Relaxed structures: I4/mcm Zr2Ni(110) on C2/c ZnSiO3(100)

2 cells of Zr2Ni(110) on 1 of ZnSiO3(100), with [1-1-1] along [001]; the film is strained by +0.7% and +0.1% in the plane and −0.3% along its normal. The learned potential PET-MAD placed the film on the substrate, for up to three pairs of terminations. DFT then relaxed up to 6 Å on each side of the interface, with the rest of the substrate held and the rest of the film rigid, and the same atoms of each slab alone.

The interface (12 Ni, 48 O, 16 Si, 16 Zn and 24 Zr atoms), relaxed in r2SCAN+rVV10:
116
Lattice="5.2836 0 0 0 9.1084 0 0 0 44.8" pbc="T T F"
Zn 5.172 0.915 7.217
O 0.855 2.437 7.548
Zn 0.038 6.565 7.548
O 3.457 6.562 7.508
O 3.376 0.818 7.692
O 0.697 8.326 7.748
O 4.047 4.088 7.834
O 1.326 5.003 7.794
Si 2.955 5.248 8.248
Si 0.297 3.71 8.275
Si 3.31 0.793 9.273
Si 0.705 8.4 9.387
O 4.833 0.364 9.841
O 0.362 3.775 9.912
O 2.956 5.303 9.889
O 0.28 6.927 9.945
O 2.199 8.814 9.852
O 2.929 2.171 10.037
Zn 1.35 2.385 11.046
Zn 3.999 3.555 11.048
Zn 3.976 6.663 11.017
Zn 1.368 5.464 11.086
O 5.099 2.204 12.164
O 2.351 3.783 12.181
O 4.993 5.326 12.181
O 2.457 6.904 12.164
O 3.324 0.255 12.351
O 0.682 8.853 12.351
Si 4.79 0.774 12.844
Si 2.149 8.335 12.844
Si 2.346 3.781 13.812
Si 4.987 5.328 13.812
O 3.812 4.299 14.305
O 1.171 4.809 14.305
O 4.785 0.771 14.475
O 2.037 2.35 14.492
O 4.679 6.758 14.492
O 2.143 8.337 14.475
Zn 3.119 0.946 15.595
Zn 0.477 2.155 15.595
Zn 3.119 6.954 15.595
Zn 0.477 8.162 15.595
O 1.452 0.771 16.714
O 4.2 2.35 16.697
O 1.559 6.758 16.697
O 4.094 8.337 16.714
O 2.425 4.299 16.885
O 5.067 4.809 16.885
Si 3.892 3.781 17.377
Si 1.25 5.328 17.377
Si 1.447 0.774 18.345
Si 4.089 8.335 18.345
O 2.913 0.255 18.838
O 0.272 8.853 18.838
O 1.124 2.197 19.032
O 3.883 3.754 19.007
O 1.24 5.357 19.008
O 3.763 6.912 19.031
Zn 4.835 2.354 20.136
Zn 2.229 3.569 20.108
Zn 4.869 5.547 20.104
Zn 2.191 6.759 20.139
O 0.553 3.79 21.194
O 3.196 5.319 21.186
O 3.306 2.202 21.305
O 0.662 6.921 21.308
O 1.519 0.258 21.407
O 4.163 8.87 21.398
Si 2.975 0.747 21.963
Si 0.33 8.377 21.967
Si 0.586 3.746 22.802
Si 3.227 5.402 22.796
O 1.959 4.485 23.35
O 4.601 4.666 23.35
O 3.186 6.821 23.51
O 2.982 0.659 23.583
O 0.569 2.356 23.583
O 0.322 8.48 23.588
Zn 4.023 2.145 24.635
Zn 1.378 6.99 24.634
Zr 1.38 0.792 25.248
Zr 3.982 8.281 25.227
Zr 1.602 3.941 25.722
Zr 4.338 5.155 25.758
Zr 4.176 2.212 27.19
Zr 1.472 6.766 27.175
Ni 0.133 9.027 27.619
Ni 1.476 2.176 27.705
Ni 4.085 6.83 27.744
Ni 2.851 4.483 27.879
Zr 2.748 9.077 28.516
Zr 0.193 4.489 28.686
Zr 0.103 1.421 30.08
Zr 2.8 2.919 30.122
Zr 2.758 6.021 30.12
Zr 0.146 7.513 30.077
Zr 0.117 4.474 31.609
Zr 2.759 9.028 31.609
Ni 1.438 2.196 32.387
Ni 2.76 4.475 32.388
Ni 4.08 6.75 32.387
Ni 0.118 9.029 32.388
Zr 4.079 2.195 33.175
Zr 1.437 6.75 33.175
Zr 1.459 0.66 34.705
Zr 1.412 3.728 34.7
Zr 4.101 5.215 34.705
Zr 4.054 8.282 34.7
Zr 4.074 2.198 36.119
Zr 1.432 6.752 36.119
Ni 1.432 2.189 36.947
Ni 2.755 4.468 36.949
Ni 4.074 6.743 36.947
Ni 0.113 9.023 36.949
Zr 0.118 4.469 37.582
Zr 2.76 9.023 37.582

The strained slab of I4/mcm Zr2Ni(110) alone (12 Ni and 24 Zr atoms), relaxed in r2SCAN+rVV10:
36
Lattice="5.2836 0 0 0 9.1084 0 0 0 25.6" pbc="T T F"
Zr 1.509 0.651 6.928
Zr 1.335 3.846 6.929
Zr 4.151 5.205 6.928
Zr 3.977 8.4 6.929
Zr 4.064 2.248 8.103
Zr 1.422 6.802 8.103
Ni 1.423 2.247 8.985
Ni 2.743 4.524 9.004
Ni 4.065 6.801 8.985
Ni 0.102 9.079 9.004
Zr 0.102 4.524 9.782
Zr 2.744 9.078 9.782
Zr 0.08 1.5 11.246
Zr 2.767 2.993 11.246
Zr 2.722 6.054 11.246
Zr 0.125 7.547 11.246
Zr 0.103 4.522 12.754
Zr 2.745 9.076 12.754
Ni 1.424 2.244 13.532
Ni 2.746 4.523 13.532
Ni 4.066 6.799 13.532
Ni 0.104 9.078 13.532
Zr 4.065 2.244 14.319
Zr 1.423 6.798 14.319
Zr 1.445 0.709 15.85
Zr 1.398 3.776 15.845
Zr 4.087 5.263 15.85
Zr 4.04 8.331 15.845
Zr 4.06 2.246 17.263
Zr 1.418 6.8 17.263
Ni 1.418 2.238 18.091
Ni 2.741 4.517 18.093
Ni 4.06 6.792 18.091
Ni 0.099 9.071 18.093
Zr 0.104 4.517 18.727
Zr 2.746 9.071 18.727

The interface (12 Ni, 48 O, 16 Si, 16 Zn and 24 Zr atoms), relaxed in r2SCAN+rVV10:
116
Lattice="5.2836 0 0 0 9.1084 0 0 0 44.8" pbc="T T F"
Zn 5.172 0.915 7.214
O 0.855 2.437 7.545
Zn 0.038 6.565 7.545
O 3.457 6.562 7.506
O 3.376 0.818 7.689
O 0.697 8.326 7.745
O 4.047 4.088 7.831
O 1.326 5.003 7.791
Si 2.955 5.248 8.245
Si 0.297 3.71 8.273
Si 3.31 0.793 9.27
Si 0.705 8.4 9.384
O 4.833 0.364 9.838
O 2.199 8.814 9.85
O 0.362 3.775 9.909
O 2.956 5.303 9.886
O 0.28 6.927 9.942
O 2.929 2.171 10.034
Zn 1.35 2.385 11.043
Zn 3.999 3.555 11.045
Zn 3.976 6.663 11.014
Zn 1.368 5.464 11.083
O 5.099 2.204 12.161
O 2.351 3.783 12.178
O 4.993 5.326 12.178
O 2.457 6.904 12.161
O 3.324 0.255 12.348
O 0.682 8.853 12.348
Si 4.79 0.774 12.841
Si 2.149 8.335 12.841
Si 2.346 3.781 13.809
Si 4.987 5.328 13.809
O 3.812 4.299 14.302
O 1.171 4.809 14.302
O 4.785 0.771 14.472
O 2.037 2.35 14.489
O 4.679 6.758 14.489
O 2.143 8.337 14.472
Zn 3.119 0.946 15.592
Zn 0.477 2.155 15.592
Zn 3.119 6.954 15.592
Zn 0.477 8.162 15.592
O 1.452 0.771 16.711
O 4.2 2.35 16.695
O 1.559 6.758 16.695
O 4.094 8.337 16.711
O 2.425 4.299 16.882
O 5.067 4.809 16.882
Si 3.892 3.781 17.374
Si 1.25 5.328 17.374
Si 1.447 0.774 18.342
Si 4.089 8.335 18.342
O 2.913 0.255 18.835
O 0.272 8.853 18.835
O 1.139 2.206 19.015
O 3.895 3.803 19.005
O 1.249 5.311 19.006
O 3.775 6.907 19.023
Zn 4.875 2.406 20.11
Zn 2.216 3.616 20.115
Zn 4.854 5.498 20.116
Zn 2.226 6.703 20.122
O 3.29 2.204 21.136
O 0.645 6.893 21.166
O 0.568 3.76 21.278
O 3.203 5.328 21.273
O 1.529 0.217 21.46
O 4.176 8.882 21.49
Si 2.979 0.823 21.897
Si 0.347 8.281 21.927
Si 0.596 3.759 22.906
Si 3.242 5.351 22.903
O 2.038 4.366 23.433
O 4.683 4.748 23.425
O 2.984 1.002 23.512
O 0.405 8.134 23.546
O 0.549 2.326 23.638
O 3.219 6.805 23.59
Zn 2.222 8.374 24.539
Zn 4.705 0.799 24.554
Zr 2.037 2.261 25.333
Zr 4.695 6.951 25.294
Ni 0.825 0.068 26.378
Ni 4.783 2.373 26.39
Ni 3.406 4.555 26.374
Ni 2.075 6.832 26.395
Zr 3.48 0.024 27.148
Zr 0.788 4.63 27.178
Zr 0.845 1.586 28.605
Zr 3.442 3.077 28.556
Zr 3.475 6.111 28.572
Zr 0.799 7.617 28.595
Zr 3.46 0.053 30.127
Zr 0.816 4.608 30.125
Ni 0.821 0.049 30.88
Ni 4.782 2.328 30.88
Ni 3.462 4.603 30.88
Ni 2.14 6.882 30.88
Zr 2.14 2.327 31.657
Zr 4.782 6.881 31.657
Zr 4.761 0.797 33.172
Zr 4.801 3.861 33.172
Zr 2.119 5.352 33.172
Zr 2.16 8.415 33.172
Zr 2.137 2.332 34.671
Zr 4.779 6.886 34.671
Ni 0.818 0.057 35.444
Ni 4.779 2.332 35.445
Ni 3.46 4.611 35.444
Ni 2.137 6.886 35.445
Zr 3.458 0.055 36.382
Zr 0.816 4.609 36.382
Zr 0.902 1.628 37.543
Zr 3.369 3.048 37.532
Zr 3.544 6.182 37.543
Zr 0.727 7.603 37.532

The strained slab of I4/mcm Zr2Ni(110) alone (12 Ni and 24 Zr atoms), relaxed in r2SCAN+rVV10:
36
Lattice="5.2836 0 0 0 9.1084 0 0 0 25.6" pbc="T T F"
Zr 2.194 2.33 6.929
Zr 4.835 6.884 6.929
Ni 0.872 0.053 7.479
Ni 4.834 2.329 7.49
Ni 3.513 4.607 7.479
Ni 2.193 6.883 7.49
Zr 3.513 0.051 8.363
Zr 0.871 4.606 8.363
Zr 0.894 1.58 9.768
Zr 3.491 3.077 9.768
Zr 3.536 6.134 9.768
Zr 0.85 7.631 9.768
Zr 3.514 0.051 11.312
Zr 0.872 4.606 11.312
Ni 0.873 0.05 12.065
Ni 4.834 2.329 12.065
Ni 3.514 4.604 12.065
Ni 2.192 6.883 12.065
Zr 2.192 2.328 12.842
Zr 4.834 6.882 12.842
Zr 4.813 0.798 14.357
Zr 4.853 3.862 14.357
Zr 2.171 5.353 14.357
Zr 2.212 8.416 14.357
Zr 2.189 2.332 15.856
Zr 4.831 6.887 15.856
Ni 0.87 0.058 16.629
Ni 4.831 2.332 16.63
Ni 3.512 4.612 16.629
Ni 2.189 6.887 16.63
Zr 3.51 0.056 17.567
Zr 0.868 4.61 17.567
Zr 0.954 1.629 18.728
Zr 3.421 3.049 18.717
Zr 3.596 6.183 18.728
Zr 0.779 7.603 18.717
